Relaxed structures: Fm-3m Ag(100) on P4/nmm PrOBr(001)

2 cells of Ag(100) on 1 of PrOBr(001), with [010] along [100]; the film is strained by +0.5% and +0.5% in the plane and −0.7% along its normal. The learned potential PET-MAD placed the film on the substrate, for up to three pairs of terminations. DFT then relaxed up to 6 Å on each side of the interface, with the rest of the substrate held and the rest of the film rigid, and the same atoms of each slab alone.

The interface (Ag12Br6O6Pr6), relaxed in r2SCAN+rVV10:
30
Lattice="4.1023 0 0 0 4.1023 0 0 0 48" pbc="T T F"
Br 2.051 0.002 7.419
Pr 0.004 2.05 9.022
O 0.007 0.002 10.237
O 2.056 2.052 10.235
Pr 2.051 0.002 11.455
Br 0 2.051 12.964
Br 2.051 0 14.976
Pr 0 2.051 16.468
O 0 0 17.654
O 2.051 2.051 17.654
Pr 2.051 0 18.839
Br 0 2.051 20.331
Br 2.051 0 22.343
Pr 0.001 2.05 23.837
O 2.052 2.05 25.021
O 0.001 4.102 25.021
Pr 2.053 4.101 26.208
Br 0.002 2.05 27.749
Ag 1.151 0.963 30.634
Ag 3.172 3.045 30.633
Ag 3.191 0.98 32.631
Ag 1.135 3.026 32.63
Ag 1.137 0.978 34.641
Ag 3.189 3.028 34.64
Ag 3.189 0.977 36.667
Ag 1.138 3.029 36.667
Ag 1.134 0.976 38.702
Ag 3.185 3.027 38.702
Ag 3.185 0.977 40.694
Ag 1.133 3.028 40.694

The strained slab of Fm-3m Ag(100) alone (Ag12), relaxed in r2SCAN+rVV10:
12
Lattice="4.1023 0 0 0 4.1023 0 0 0 24" pbc="T T F"
Ag 1.148 0.976 6.977
Ag 3.199 3.027 6.977
Ag 3.199 0.976 8.974
Ag 1.148 3.027 8.974
Ag 1.149 0.976 10.986
Ag 3.2 3.027 10.986
Ag 3.201 0.976 13.012
Ag 1.15 3.027 13.012
Ag 1.146 0.974 15.047
Ag 3.197 3.025 15.047
Ag 3.197 0.975 17.039
Ag 1.146 3.026 17.039
